Relaxed crystal structures

Cs2NaLaBr6 (Fm-3m), relaxed in HSE06:
{"group": "Fm-3m", "cell": {"a": 11.691}, "sites": [["Cs", "8c", 0.25, 0.25, 0.25], ["Na", "4a", 0, 0, 0], ["La", "4b", 0.5, 0.5, 0.5], ["Br", "24e", 0.2504, 0, 0]]}

Cs2NaLaCl6 (Fm-3m), relaxed in HSE06:
{"group": "Fm-3m", "cell": {"a": 11.097}, "sites": [["Cs", "8c", 0.25, 0.25, 0.25], ["Na", "4a", 0, 0, 0], ["La", "4b", 0.5, 0.5, 0.5], ["Cl", "24e", 0.2506, 0, 0]]}

Cs2NaYCl6 (Fm-3m), relaxed in HSE06:
{"group": "Fm-3m", "cell": {"a": 10.845}, "sites": [["Cs", "8c", 0.25, 0.25, 0.25], ["Na", "4a", 0, 0, 0], ["Y", "4b", 0.5, 0.5, 0.5], ["Cl", "24e", 0.2574, 0, 0]]}

Cs2NaScBr6 (Fm-3m), relaxed in HSE06:
{"group": "Fm-3m", "cell": {"a": 11.201}, "sites": [["Cs", "8c", 0.25, 0.25, 0.25], ["Na", "4a", 0, 0, 0], ["Sc", "4b", 0.5, 0.5, 0.5], ["Br", "24e", 0.2633, 0, 0]]}

Cs2NaAlBr6 (Fm-3m), relaxed in HSE06:
{"group": "Fm-3m", "cell": {"a": 10.997}, "sites": [["Cs", "8c", 0.25, 0.25, 0.25], ["Na", "4a", 0, 0, 0], ["Al", "4b", 0.5, 0.5, 0.5], ["Br", "24e", 0.2713, 0, 0]]}

Rb2NaAlBr6 (Fm-3m), relaxed in HSE06:
{"group": "Fm-3m", "cell": {"a": 10.862}, "sites": [["Rb", "8c", 0.25, 0.25, 0.25], ["Na", "4a", 0, 0, 0], ["Al", "4b", 0.5, 0.5, 0.5], ["Br", "24e", 0.2692, 0, 0]]}
